Relaxed structures from a DFT study of atomic Cl adsorbed on 4H-SiC(0001), with one H on each top Si atom

They can include metastable forms and reference structures, such as a clean host or a free molecule. Learned potentials proposed many of the starting structures, and made any amorphous part.

A slab (C48ClH24Si48, net moment 1 μB), relaxed in r2SCAN+rVV10 with the first 36 atoms held:
121
Lattice="10.6518 0 0 -5.3259 9.2248 0 0 0 28" pbc="T T F"
H 0 0 5
H 5.326 0 5
H 2.663 1.537 5
H 7.989 1.537 5
H 0 3.075 5
H 5.326 3.075 5
H -2.663 4.612 5
H 2.663 4.612 5
H 0 6.15 5
H 5.326 6.15 5
H -2.663 7.687 5
H 2.663 7.687 5
C 0 0 6.098
C 5.326 0 6.098
C 2.663 1.537 6.098
C 7.989 1.537 6.098
C 0 3.075 6.098
C 5.326 3.075 6.098
C -2.663 4.612 6.098
C 2.663 4.612 6.098
C 0 6.15 6.098
C 5.326 6.15 6.098
C -2.663 7.687 6.098
C 2.663 7.687 6.098
Si 3.551 0 6.729
Si 8.877 0 6.729
Si 0.888 1.537 6.729
Si 6.213 1.537 6.729
Si -1.775 3.075 6.729
Si 3.551 3.075 6.729
Si 0.888 4.612 6.729
Si 6.213 4.612 6.729
Si -1.775 6.15 6.729
Si 3.551 6.15 6.729
Si -4.438 7.687 6.729
Si 0.888 7.687 6.729
C 3.551 -0.001 8.617
C 8.877 0 8.617
C 0.888 1.537 8.617
C 6.213 1.537 8.617
C -1.775 3.075 8.617
C 3.551 3.075 8.617
C 0.888 4.612 8.617
C 6.213 4.612 8.617
C -1.775 6.15 8.617
C 3.551 6.15 8.617
C -4.438 7.687 8.617
C 0.888 7.688 8.617
Si 0.001 -0.001 9.245
Si 5.326 0 9.247
Si 2.663 1.537 9.245
Si 7.988 1.538 9.245
Si 0 3.075 9.244
Si 5.326 3.075 9.247
Si -2.663 4.612 9.245
Si 2.663 4.613 9.245
Si 5.326 6.15 9.247
Si 0.001 6.15 9.245
Si -2.663 7.687 9.247
Si 2.663 7.687 9.247
C 5.326 0 11.13
C 2.663 1.536 11.129
C 7.988 1.538 11.129
C 0 3.075 11.129
C 5.326 3.075 11.13
C 2.663 4.614 11.129
C 7.988 4.612 11.129
C 5.326 6.15 11.13
C 0.001 6.151 11.129
C -2.662 7.687 11.13
C 2.663 7.688 11.13
C -5.324 9.224 11.129
Si 1.776 -0.001 11.766
Si 7.101 0 11.766
Si 4.439 1.537 11.766
Si 9.763 1.534 11.757
Si 1.779 3.075 11.757
Si 7.101 3.075 11.766
Si -0.889 4.615 11.757
Si 4.439 4.612 11.766
Si -3.551 6.15 11.766
Si 1.776 6.151 11.766
Si -0.887 7.688 11.766
Si 4.439 7.687 11.766
C 1.776 0 13.657
C 7.101 0 13.657
C 4.438 1.537 13.657
C 9.76 1.53 13.656
C 1.784 3.075 13.656
C 7.101 3.075 13.657
C -0.892 4.62 13.655
C 4.438 4.613 13.657
C -3.551 6.149 13.657
C 1.776 6.15 13.657
C -0.887 7.687 13.657
C 4.439 7.687 13.657
Si 0 3.075 14.214
Si 5.326 0 14.277
Si 2.666 1.533 14.28
Si 7.984 1.538 14.28
Si 5.325 3.075 14.277
Si 2.666 4.617 14.28
Si 7.984 4.612 14.28
Si 5.326 6.15 14.277
Si 0.003 6.154 14.28
Si -2.662 7.686 14.277
Si 2.664 7.688 14.277
Si -5.323 9.22 14.28
H 0 0.002 15.769
H 5.326 0 15.766
H 2.662 1.539 15.769
H 7.991 1.538 15.769
H 5.326 3.075 15.766
H -2.661 4.611 15.769
H 2.662 4.611 15.769
H 0 6.147 15.769
H 5.326 6.15 15.766
H -2.663 7.687 15.766
H 2.663 7.687 15.766
H 0 3.075 16.38
Cl 0.002 3.07 17.724

A slab (C48ClH24Si48, net moment 1 μB), relaxed in r2SCAN+rVV10 with the first 36 atoms held:
121
Lattice="10.6518 0 0 -5.3259 9.2248 0 0 0 28" pbc="T T F"
H 0 0 5
H 5.326 0 5
H 2.663 1.537 5
H 7.989 1.537 5
H 0 3.075 5
H 5.326 3.075 5
H -2.663 4.612 5
H 2.663 4.612 5
H 0 6.15 5
H 5.326 6.15 5
H -2.663 7.687 5
H 2.663 7.687 5
C 0 0 6.098
C 5.326 0 6.098
C 2.663 1.537 6.098
C 7.989 1.537 6.098
C 0 3.075 6.098
C 5.326 3.075 6.098
C -2.663 4.612 6.098
C 2.663 4.612 6.098
C 0 6.15 6.098
C 5.326 6.15 6.098
C -2.663 7.687 6.098
C 2.663 7.687 6.098
Si 3.551 0 6.729
Si 8.877 0 6.729
Si 0.888 1.537 6.729
Si 6.213 1.537 6.729
Si -1.775 3.075 6.729
Si 3.551 3.075 6.729
Si 0.888 4.612 6.729
Si 6.213 4.612 6.729
Si -1.775 6.15 6.729
Si 3.551 6.15 6.729
Si -4.438 7.687 6.729
Si 0.888 7.687 6.729
C 3.551 0 8.617
C 8.877 0 8.617
C 0.888 1.537 8.617
C 6.213 1.537 8.617
C -1.775 3.075 8.617
C 3.551 3.075 8.617
C 0.888 4.613 8.617
C 6.214 4.612 8.617
C -1.775 6.149 8.617
C 3.551 6.15 8.617
C -4.438 7.687 8.617
C 0.888 7.687 8.617
Si 0 0 9.244
Si 5.326 0 9.247
Si 2.663 1.538 9.245
Si 7.988 1.537 9.245
Si 0.001 3.075 9.245
Si 5.326 3.075 9.247
Si -2.663 4.612 9.247
Si 2.663 4.612 9.247
Si 0 6.15 9.247
Si 5.327 6.149 9.245
Si -2.663 7.686 9.245
Si 2.663 7.687 9.245
C 0 0 11.129
C 5.326 0 11.13
C 2.663 1.539 11.129
C 7.988 1.537 11.129
C 0.001 3.076 11.129
C 5.326 3.075 11.13
C -2.663 4.612 11.13
C 2.663 4.613 11.13
C 0 6.15 11.13
C 5.327 6.149 11.129
C -2.663 7.686 11.129
C 2.662 7.688 11.129
Si 1.779 0 11.757
Si 7.101 0 11.766
Si -0.889 1.54 11.757
Si 4.439 1.538 11.766
Si 1.776 3.076 11.766
Si 7.101 3.075 11.766
Si -0.887 4.613 11.766
Si 4.439 4.612 11.766
Si -3.55 6.149 11.766
Si 1.775 6.15 11.766
Si -0.887 7.687 11.766
Si 4.437 7.684 11.757
C 1.784 0 13.656
C 7.101 0 13.657
C -0.892 1.545 13.656
C 4.439 1.538 13.657
C 1.776 3.075 13.657
C 7.101 3.075 13.657
C -0.887 4.612 13.657
C 4.439 4.612 13.657
C -3.55 6.149 13.657
C 1.775 6.15 13.657
C -0.887 7.687 13.657
C 4.434 7.68 13.656
Si 0 0 14.213
Si 5.325 0 14.277
Si 2.666 1.542 14.281
Si 7.984 1.538 14.281
Si 0.003 3.079 14.281
Si 5.326 3.075 14.277
Si -2.662 4.611 14.277
Si 2.664 4.613 14.277
Si 0 6.15 14.277
Si 5.329 6.145 14.28
Si -2.66 7.683 14.28
Si 2.658 7.687 14.28
H 5.326 0 15.766
H 2.662 1.536 15.769
H 7.991 1.536 15.769
H 0 3.073 15.769
H 5.326 3.074 15.766
H -2.662 4.612 15.766
H 2.663 4.612 15.766
H 0 6.149 15.766
H 5.326 6.152 15.769
H -2.664 7.688 15.769
H 2.665 7.688 15.769
H 0 0.009 16.378
Cl -0.002 0.026 17.723

A slab (C48ClH24Si48, net moment 1 μB), relaxed in r2SCAN+rVV10 with the first 36 atoms held:
121
Lattice="10.6518 0 0 -5.3259 9.2248 0 0 0 28" pbc="T T F"
H 0 0 5
H 5.326 0 5
H 2.663 1.537 5
H 7.989 1.537 5
H 0 3.075 5
H 5.326 3.075 5
H -2.663 4.612 5
H 2.663 4.612 5
H 0 6.15 5
H 5.326 6.15 5
H -2.663 7.687 5
H 2.663 7.687 5
C 0 0 6.098
C 5.326 0 6.098
C 2.663 1.537 6.098
C 7.989 1.537 6.098
C 0 3.075 6.098
C 5.326 3.075 6.098
C -2.663 4.612 6.098
C 2.663 4.612 6.098
C 0 6.15 6.098
C 5.326 6.15 6.098
C -2.663 7.687 6.098
C 2.663 7.687 6.098
Si 3.551 0 6.729
Si 8.877 0 6.729
Si 0.888 1.537 6.729
Si 6.213 1.537 6.729
Si -1.775 3.075 6.729
Si 3.551 3.075 6.729
Si 0.888 4.612 6.729
Si 6.213 4.612 6.729
Si -1.775 6.15 6.729
Si 3.551 6.15 6.729
Si -4.438 7.687 6.729
Si 0.888 7.687 6.729
C 3.551 0 8.617
C 8.876 0 8.617
C 0.888 1.537 8.617
C 6.214 1.537 8.617
C -1.776 3.075 8.617
C 3.551 3.075 8.617
C 0.888 4.612 8.617
C 6.214 4.613 8.617
C -1.775 6.149 8.617
C 3.551 6.15 8.617
C -4.438 7.687 8.617
C 0.888 7.687 8.617
Si -0.001 0 9.245
Si 5.326 -0.001 9.245
Si 2.663 1.537 9.244
Si 7.989 1.537 9.247
Si -0.001 3.075 9.245
Si 5.326 3.075 9.245
Si -2.663 4.612 9.246
Si 2.664 4.613 9.245
Si 0 6.15 9.247
Si 5.326 6.15 9.247
Si -2.662 7.687 9.245
Si 2.663 7.687 9.247
C -0.001 0.001 11.129
C 2.663 1.538 11.13
C 7.989 1.538 11.13
C -0.001 3.074 11.129
C 5.326 3.076 11.129
C -2.663 4.612 11.13
C 2.664 4.613 11.129
C 0 6.149 11.13
C 5.326 6.15 11.13
C -2.662 7.686 11.129
C 2.663 7.687 11.13
C 0 9.223 11.129
Si 7.102 0 11.766
Si -0.888 1.538 11.766
Si 4.442 1.538 11.758
Si 1.774 3.078 11.757
Si 7.102 3.075 11.766
Si -0.888 4.612 11.766
Si 4.439 4.613 11.766
Si -3.55 6.149 11.766
Si 1.776 6.15 11.766
Si -0.887 7.686 11.766
Si 4.438 7.687 11.766
Si -3.552 9.222 11.757
C 7.101 0 13.657
C -0.888 1.538 13.657
C 4.447 1.538 13.656
C 1.771 3.083 13.656
C 7.101 3.075 13.657
C -0.888 4.612 13.657
C 4.439 4.613 13.657
C -3.55 6.15 13.657
C 1.776 6.15 13.657
C -0.887 7.687 13.657
C 4.438 7.688 13.657
C -3.555 9.217 13.656
Si 2.663 1.538 14.214
Si 10.647 0 14.28
Si 7.988 1.538 14.277
Si -0.005 3.075 14.28
Si 5.329 3.08 14.28
Si -2.663 4.612 14.276
Si 2.666 4.617 14.28
Si 0.001 6.149 14.277
Si 5.327 6.151 14.277
Si -2.66 7.683 14.28
Si 2.663 7.687 14.277
Si 0.003 9.22 14.28
H 0.001 0.001 15.769
H 5.325 0 15.769
H 7.989 1.537 15.766
H 0 3.075 15.769
H 5.325 3.075 15.769
H -2.663 4.612 15.766
H 2.663 4.612 15.769
H 5.326 6.15 15.766
H 0 6.15 15.766
H -2.663 7.688 15.769
H 2.663 7.687 15.766
H 2.652 1.556 16.388
Cl 2.634 1.587 17.73

A slab (C48ClH24Si48, net moment 1 μB), relaxed in r2SCAN+rVV10 with the first 36 atoms held:
121
Lattice="10.6518 0 0 -5.3259 9.2248 0 0 0 28" pbc="T T F"
H 0 0 5
H 5.326 0 5
H 2.663 1.537 5
H 7.989 1.537 5
H 0 3.075 5
H 5.326 3.075 5
H -2.663 4.612 5
H 2.663 4.612 5
H 0 6.15 5
H 5.326 6.15 5
H -2.663 7.687 5
H 2.663 7.687 5
C 0 0 6.098
C 5.326 0 6.098
C 2.663 1.537 6.098
C 7.989 1.537 6.098
C 0 3.075 6.098
C 5.326 3.075 6.098
C -2.663 4.612 6.098
C 2.663 4.612 6.098
C 0 6.15 6.098
C 5.326 6.15 6.098
C -2.663 7.687 6.098
C 2.663 7.687 6.098
Si 3.551 0 6.729
Si 8.877 0 6.729
Si 0.888 1.537 6.729
Si 6.213 1.537 6.729
Si -1.775 3.075 6.729
Si 3.551 3.075 6.729
Si 0.888 4.612 6.729
Si 6.213 4.612 6.729
Si -1.775 6.15 6.729
Si 3.551 6.15 6.729
Si -4.438 7.687 6.729
Si 0.888 7.687 6.729
C 3.551 0 8.617
C 8.877 0 8.617
C 0.888 1.537 8.617
C 6.214 1.538 8.617
C -1.775 3.075 8.617
C 3.551 3.075 8.617
C 0.888 4.612 8.617
C 6.213 4.612 8.617
C -1.775 6.15 8.617
C 3.551 6.15 8.617
C -4.438 7.687 8.617
C 0.888 7.687 8.617
Si 0 0 9.247
Si 5.327 0 9.246
Si 2.663 1.537 9.247
Si 7.989 1.538 9.247
Si 0.001 3.074 9.245
Si 5.326 3.075 9.247
Si -2.663 4.612 9.245
Si 2.663 4.612 9.245
Si 0 6.15 9.244
Si 5.326 6.15 9.247
Si -2.663 7.687 9.245
Si 2.664 7.688 9.245
C 0.001 0 11.13
C 5.327 0.001 11.129
C 2.664 1.537 11.13
C 7.99 1.538 11.13
C 0.002 3.074 11.129
C 5.326 3.075 11.13
C -2.664 4.613 11.129
C 2.663 4.611 11.129
C 0 6.15 11.13
C 5.326 6.15 11.13
C -2.664 7.687 11.129
C 2.663 7.689 11.129
Si 1.775 0 11.766
Si 7.102 0.001 11.766
Si -0.887 1.537 11.766
Si 4.439 1.538 11.766
Si 1.776 3.074 11.766
Si 7.101 3.075 11.766
Si -0.889 4.609 11.758
Si 4.439 4.612 11.766
Si -3.551 6.15 11.766
Si 1.779 6.15 11.758
Si -0.889 7.69 11.758
Si 4.439 7.688 11.766
C 1.776 0 13.657
C 7.102 0 13.657
C -0.887 1.537 13.657
C 4.439 1.538 13.657
C 1.776 3.075 13.657
C 7.101 3.075 13.657
C -0.892 4.605 13.656
C 4.439 4.612 13.657
C -3.55 6.15 13.657
C 1.785 6.15 13.656
C -0.892 7.695 13.656
C 4.439 7.688 13.657
Si 0 6.15 14.214
Si 0.001 0 14.277
Si 5.329 0.005 14.281
Si 2.664 1.537 14.277
Si 7.99 1.538 14.277
Si 0.003 3.07 14.281
Si 5.326 3.075 14.277
Si 2.666 4.608 14.281
Si 7.984 4.612 14.28
Si 5.325 6.15 14.277
Si -2.668 7.687 14.281
Si 2.666 7.692 14.281
H 0 0 15.766
H 5.326 -0.001 15.769
H 2.663 1.538 15.766
H 7.989 1.538 15.766
H 0 3.076 15.769
H 5.326 3.075 15.766
H -2.661 4.613 15.769
H 2.663 4.613 15.769
H 5.326 6.15 15.766
H -2.661 7.687 15.769
H 2.663 7.687 15.769
H 0.033 6.152 16.388
Cl 0.073 6.16 17.731

A slab (C48ClH24Si48, net moment 1 μB), relaxed in r2SCAN+rVV10 with the first 36 atoms held:
121
Lattice="10.6518 0 0 -5.3259 9.2248 0 0 0 28" pbc="T T F"
H 0 0 5
H 5.326 0 5
H 2.663 1.537 5
H 7.989 1.537 5
H 0 3.075 5
H 5.326 3.075 5
H -2.663 4.612 5
H 2.663 4.612 5
H 0 6.15 5
H 5.326 6.15 5
H -2.663 7.687 5
H 2.663 7.687 5
C 0 0 6.098
C 5.326 0 6.098
C 2.663 1.537 6.098
C 7.989 1.537 6.098
C 0 3.075 6.098
C 5.326 3.075 6.098
C -2.663 4.612 6.098
C 2.663 4.612 6.098
C 0 6.15 6.098
C 5.326 6.15 6.098
C -2.663 7.687 6.098
C 2.663 7.687 6.098
Si 3.551 0 6.729
Si 8.877 0 6.729
Si 0.888 1.537 6.729
Si 6.213 1.537 6.729
Si -1.775 3.075 6.729
Si 3.551 3.075 6.729
Si 0.888 4.612 6.729
Si 6.213 4.612 6.729
Si -1.775 6.15 6.729
Si 3.551 6.15 6.729
Si -4.438 7.687 6.729
Si 0.888 7.687 6.729
C 3.551 0 8.617
C 8.877 0 8.617
C 0.888 1.537 8.617
C 6.214 1.538 8.617
C -1.775 3.075 8.617
C 3.551 3.075 8.617
C 0.888 4.612 8.617
C 6.214 4.612 8.617
C 3.551 6.15 8.617
C -1.775 6.15 8.617
C -4.438 7.687 8.617
C 0.888 7.688 8.617
Si 0 0 9.247
Si 5.326 0 9.247
Si 2.663 1.538 9.247
Si 7.99 1.537 9.245
Si 0.001 3.074 9.245
Si 5.325 3.075 9.245
Si -2.663 4.612 9.244
Si 2.663 4.612 9.247
Si 5.326 6.15 9.245
Si 0.001 6.15 9.245
Si -2.662 7.688 9.245
Si 2.663 7.687 9.247
C 0.001 0 11.13
C 5.327 0.001 11.13
C 2.663 1.538 11.13
C 7.991 1.537 11.129
C 0.001 3.074 11.129
C 5.325 3.076 11.129
C -2.663 4.613 11.13
C 2.663 4.613 11.13
C 5.325 6.149 11.129
C 0.001 6.152 11.129
C -2.661 7.688 11.129
C 2.663 7.688 11.13
Si 1.776 0.001 11.766
Si 7.102 0 11.766
Si -0.887 1.537 11.766
Si 4.438 1.538 11.766
Si 1.776 3.075 11.766
Si 7.1 3.072 11.757
Si -0.884 4.613 11.758
Si 4.438 4.613 11.766
Si -3.552 6.153 11.758
Si 1.776 6.15 11.766
Si -0.887 7.688 11.766
Si 4.438 7.688 11.766
C 1.776 0.001 13.657
C 7.102 0 13.657
C -0.887 1.538 13.657
C 4.439 1.538 13.657
C 1.776 3.075 13.657
C 7.097 3.068 13.656
C -0.878 4.613 13.656
C 4.439 4.613 13.657
C -3.554 6.158 13.656
C 1.776 6.151 13.657
C -0.887 7.688 13.657
C 4.439 7.688 13.657
Si -2.662 4.613 14.214
Si 0.001 0 14.277
Si 5.327 0.001 14.277
Si 2.663 1.538 14.277
Si 7.992 1.533 14.28
Si 0.003 3.071 14.281
Si 5.321 3.075 14.28
Si 2.663 4.613 14.277
Si 0.003 6.155 14.281
Si 5.321 6.15 14.281
Si -2.66 7.693 14.281
Si 2.663 7.688 14.277
H 0.001 0 15.766
H 5.326 0 15.766
H 2.663 1.538 15.766
H 7.989 1.54 15.769
H 0 3.076 15.769
H 5.328 3.076 15.769
H 2.663 4.613 15.766
H 0 6.15 15.769
H 5.327 6.15 15.769
H -2.662 7.688 15.769
H 2.664 7.688 15.766
H -2.654 4.631 16.384
Cl -2.634 4.682 17.728

A slab (C48ClH24Si48, net moment 1 μB), relaxed in r2SCAN+rVV10 with the first 36 atoms held:
121
Lattice="10.6518 0 0 -5.3259 9.2248 0 0 0 28" pbc="T T F"
H 0 0 5
H 5.326 0 5
H 2.663 1.537 5
H 7.989 1.537 5
H 0 3.075 5
H 5.326 3.075 5
H -2.663 4.612 5
H 2.663 4.612 5
H 0 6.15 5
H 5.326 6.15 5
H -2.663 7.687 5
H 2.663 7.687 5
C 0 0 6.098
C 5.326 0 6.098
C 2.663 1.537 6.098
C 7.989 1.537 6.098
C 0 3.075 6.098
C 5.326 3.075 6.098
C -2.663 4.612 6.098
C 2.663 4.612 6.098
C 0 6.15 6.098
C 5.326 6.15 6.098
C -2.663 7.687 6.098
C 2.663 7.687 6.098
Si 3.551 0 6.729
Si 8.877 0 6.729
Si 0.888 1.537 6.729
Si 6.213 1.537 6.729
Si -1.775 3.075 6.729
Si 3.551 3.075 6.729
Si 0.888 4.612 6.729
Si 6.213 4.612 6.729
Si -1.775 6.15 6.729
Si 3.551 6.15 6.729
Si -4.438 7.687 6.729
Si 0.888 7.687 6.729
C 8.875 0.003 8.616
C 0.887 1.538 8.611
C 6.213 1.538 8.618
C -1.777 3.077 8.619
C 3.554 3.074 8.617
C 0.889 4.612 8.615
C 6.216 4.612 8.622
C -1.777 6.148 8.619
C 3.554 6.15 8.617
C 0.887 7.687 8.611
C 6.213 7.686 8.618
C -1.777 9.221 8.616
Si 0 0.002 9.242
Si 2.662 1.536 9.239
Si 7.987 1.54 9.25
Si 0 3.074 9.241
Si 2.666 4.612 9.243
Si 0 6.15 9.241
Si -2.665 7.684 9.25
Si 2.662 7.689 9.239
Si 0 9.223 9.242
Si 5.33 3.076 9.254
Si -2.662 4.612 9.258
Si 5.329 6.148 9.254
C -0.001 0.003 11.121
C 2.66 1.534 11.115
C 7.985 1.543 11.136
C 0 3.071 11.12
C 5.332 3.077 11.143
C 2.666 4.612 11.124
C 5.332 6.147 11.143
C 0 6.154 11.12
C -2.667 7.682 11.137
C 2.66 7.69 11.116
C -0.001 9.222 11.121
C -2.659 4.612 11.159
Si 4.434 1.533 11.748
Si 1.776 3.073 11.749
Si 1.776 6.151 11.749
Si 4.433 7.691 11.748
Si 7.098 0.001 11.757
Si 9.762 1.538 11.761
Si 7.108 3.079 11.798
Si -0.875 4.612 11.766
Si 4.435 4.612 11.777
Si -3.544 6.146 11.797
Si -0.89 7.687 11.761
Si -3.554 9.224 11.757
C 7.087 0.002 13.649
C 4.417 1.522 13.621
C 1.782 3.069 13.633
C -0.728 4.612 13.632
C 1.782 6.156 13.633
C 4.417 7.702 13.621
C -3.565 9.223 13.649
C 9.755 1.534 13.653
C 7.085 3.047 13.7
C 4.423 4.612 13.677
C -3.567 6.178 13.7
C -0.896 7.691 13.653
Si 5.312 0.006 14.263
Si 2.652 1.528 14.258
Si 7.988 1.519 14.291
Si 0.014 3.041 14.293
Si 5.272 3.042 14.305
Si 2.641 4.612 14.268
Si 0.014 6.183 14.293
Si 5.272 6.182 14.306
Si -2.664 7.705 14.291
Si 2.652 7.697 14.258
Si 5.312 9.219 14.263
Si 7.491 4.612 14.633
H 6.243 4.612 15.474
H 2.664 1.537 15.748
H 2.663 7.688 15.748
H 5.307 0.021 15.752
H 8.001 1.473 15.778
H 5.17 2.876 15.778
H 0.109 2.976 15.769
H 2.604 4.612 15.757
H 0.109 6.248 15.769
H 5.17 6.348 15.778
H -2.651 7.751 15.778
H 5.307 9.203 15.752
Cl -2.068 4.61 16.41

A slab (C48ClH24Si48, net moment 1 μB), relaxed in r2SCAN+rVV10 with the first 36 atoms held:
121
Lattice="10.6518 0 0 -5.3259 9.2248 0 0 0 28" pbc="T T F"
H 0 0 5
H 5.326 0 5
H 2.663 1.537 5
H 7.989 1.537 5
H 0 3.075 5
H 5.326 3.075 5
H -2.663 4.612 5
H 2.663 4.612 5
H 0 6.15 5
H 5.326 6.15 5
H -2.663 7.687 5
H 2.663 7.687 5
C 0 0 6.098
C 5.326 0 6.098
C 2.663 1.537 6.098
C 7.989 1.537 6.098
C 0 3.075 6.098
C 5.326 3.075 6.098
C -2.663 4.612 6.098
C 2.663 4.612 6.098
C 0 6.15 6.098
C 5.326 6.15 6.098
C -2.663 7.687 6.098
C 2.663 7.687 6.098
Si 3.551 0 6.729
Si 8.877 0 6.729
Si 0.888 1.537 6.729
Si 6.213 1.537 6.729
Si -1.775 3.075 6.729
Si 3.551 3.075 6.729
Si 0.888 4.612 6.729
Si 6.213 4.612 6.729
Si -1.775 6.15 6.729
Si 3.551 6.15 6.729
Si -4.438 7.687 6.729
Si 0.888 7.687 6.729
C 3.551 0 8.617
C 8.877 0 8.617
C 0.888 1.537 8.617
C 6.214 1.538 8.617
C -1.775 3.075 8.617
C 3.551 3.075 8.617
C 0.888 4.612 8.617
C 6.214 4.612 8.617
C -1.775 6.15 8.617
C 3.55 6.15 8.617
C -4.438 7.687 8.617
C 0.888 7.687 8.617
Si 0 0 9.245
Si 5.326 0 9.245
Si 2.664 1.538 9.245
Si 7.989 1.537 9.246
Si 0 3.075 9.247
Si 5.326 3.075 9.247
Si -2.662 4.612 9.245
Si 2.663 4.612 9.247
Si 0 6.149 9.245
Si 5.325 6.15 9.245
Si -2.663 7.687 9.244
Si 2.663 7.687 9.247
C 5.326 0.002 11.129
C 10.651 -0.001 11.129
C 2.664 1.538 11.129
C 7.989 1.538 11.13
C 0.001 3.074 11.13
C 5.327 3.075 11.13
C -2.662 4.612 11.129
C 2.663 4.612 11.13
C 0.001 6.148 11.129
C 5.325 6.15 11.129
C -2.663 7.687 11.13
C 2.663 7.687 11.13
Si 1.774 0.003 11.758
Si 7.102 0 11.766
Si -0.888 1.538 11.766
Si 4.439 1.538 11.766
Si 1.776 3.075 11.766
Si 7.102 3.075 11.766
Si -0.887 4.612 11.766
Si 4.438 4.612 11.766
Si 1.776 6.15 11.766
Si 7.1 6.147 11.757
Si -0.884 7.687 11.758
Si 4.438 7.687 11.766
C 1.771 0.008 13.656
C 7.102 0 13.657
C -0.888 1.537 13.657
C 4.439 1.538 13.657
C 1.776 3.075 13.657
C 7.102 3.075 13.657
C -0.887 4.612 13.657
C 4.438 4.613 13.657
C 1.776 6.15 13.657
C 7.097 6.142 13.656
C -0.878 7.687 13.656
C 4.438 7.687 13.657
Si -2.663 7.687 14.214
Si 5.329 0.005 14.281
Si 10.647 0 14.28
Si 2.666 1.542 14.281
Si 7.989 1.538 14.277
Si 0.001 3.074 14.277
Si 5.327 3.076 14.277
Si -2.66 4.608 14.28
Si 2.663 4.612 14.277
Si 0.003 6.145 14.28
Si 5.321 6.15 14.28
Si 2.662 7.687 14.277
H 0.001 0 15.769
H 5.326 0 15.769
H 2.663 1.537 15.769
H 7.989 1.538 15.766
H 0 3.075 15.766
H 5.326 3.075 15.766
H -2.663 4.614 15.769
H 2.663 4.612 15.766
H 0 6.15 15.769
H 5.328 6.15 15.769
H 2.663 7.687 15.766
H -2.651 7.701 16.385
Cl -2.631 7.725 17.728

A slab (C48ClH24Si48, net moment 1 μB), relaxed in r2SCAN+rVV10 with the first 36 atoms held:
121
Lattice="10.6518 0 0 -5.3259 9.2248 0 0 0 28" pbc="T T F"
H 0 0 5
H 5.326 0 5
H 2.663 1.537 5
H 7.989 1.537 5
H 0 3.075 5
H 5.326 3.075 5
H -2.663 4.612 5
H 2.663 4.612 5
H 0 6.15 5
H 5.326 6.15 5
H -2.663 7.687 5
H 2.663 7.687 5
C 0 0 6.098
C 5.326 0 6.098
C 2.663 1.537 6.098
C 7.989 1.537 6.098
C 0 3.075 6.098
C 5.326 3.075 6.098
C -2.663 4.612 6.098
C 2.663 4.612 6.098
C 0 6.15 6.098
C 5.326 6.15 6.098
C -2.663 7.687 6.098
C 2.663 7.687 6.098
Si 3.551 0 6.729
Si 8.877 0 6.729
Si 0.888 1.537 6.729
Si 6.213 1.537 6.729
Si -1.775 3.075 6.729
Si 3.551 3.075 6.729
Si 0.888 4.612 6.729
Si 6.213 4.612 6.729
Si -1.775 6.15 6.729
Si 3.551 6.15 6.729
Si -4.438 7.687 6.729
Si 0.888 7.687 6.729
C 3.551 0 8.617
C 8.877 0 8.617
C 0.888 1.537 8.617
C 6.213 1.537 8.617
C -1.775 3.075 8.617
C 3.551 3.075 8.617
C 0.888 4.612 8.617
C 6.213 4.612 8.617
C -1.775 6.15 8.617
C 3.551 6.15 8.617
C -4.438 7.687 8.617
C 0.888 7.688 8.617
Si 0.001 -0.001 9.245
Si 5.326 0 9.247
Si 2.663 1.537 9.245
Si 7.988 1.538 9.245
Si 0 3.075 9.244
Si 5.326 3.075 9.247
Si -2.664 4.612 9.245
Si 2.663 4.613 9.245
Si 5.326 6.15 9.247
Si 0.001 6.15 9.245
Si -2.663 7.687 9.247
Si 2.663 7.688 9.247
C 0.001 -0.001 11.129
C 5.326 0 11.13
C 2.663 1.536 11.129
C 7.988 1.538 11.129
C 0 3.075 11.129
C 5.325 3.075 11.13
C 2.663 4.614 11.129
C 7.988 4.612 11.129
C 5.326 6.15 11.13
C 0.001 6.151 11.129
C -2.663 7.687 11.13
C 2.663 7.688 11.13
Si 1.776 -0.001 11.766
Si 7.101 0 11.766
Si 4.439 1.537 11.766
Si 9.763 1.534 11.757
Si 1.779 3.075 11.757
Si 7.1 3.075 11.766
Si -0.889 4.615 11.757
Si 4.439 4.613 11.766
Si -3.551 6.15 11.766
Si 1.776 6.151 11.766
Si -0.887 7.688 11.766
Si 4.439 7.687 11.766
C 1.776 0 13.657
C 7.101 0 13.657
C 4.438 1.537 13.657
C 9.76 1.53 13.656
C 1.784 3.075 13.656
C 7.101 3.075 13.657
C -0.892 4.62 13.656
C 4.439 4.613 13.657
C -3.551 6.15 13.657
C 1.776 6.15 13.657
C -0.887 7.688 13.657
C 4.439 7.687 13.657
Si 0 3.075 14.214
Si 5.326 0 14.277
Si 2.666 1.533 14.28
Si 7.984 1.538 14.28
Si 5.325 3.075 14.277
Si 2.666 4.617 14.28
Si 7.984 4.613 14.28
Si 0.003 6.155 14.28
Si 5.326 6.15 14.277
Si -2.662 7.687 14.277
Si 2.664 7.688 14.277
Si -5.323 9.22 14.28
H 0 0.002 15.769
H 5.326 0 15.766
H 2.662 1.538 15.769
H 7.99 1.538 15.769
H 5.326 3.075 15.766
H -2.662 4.612 15.769
H 2.662 4.612 15.769
H 0 6.149 15.769
H 5.326 6.15 15.766
H -2.663 7.687 15.766
H 2.663 7.688 15.766
H -0.016 3.087 16.387
Cl -0.043 3.104 17.729
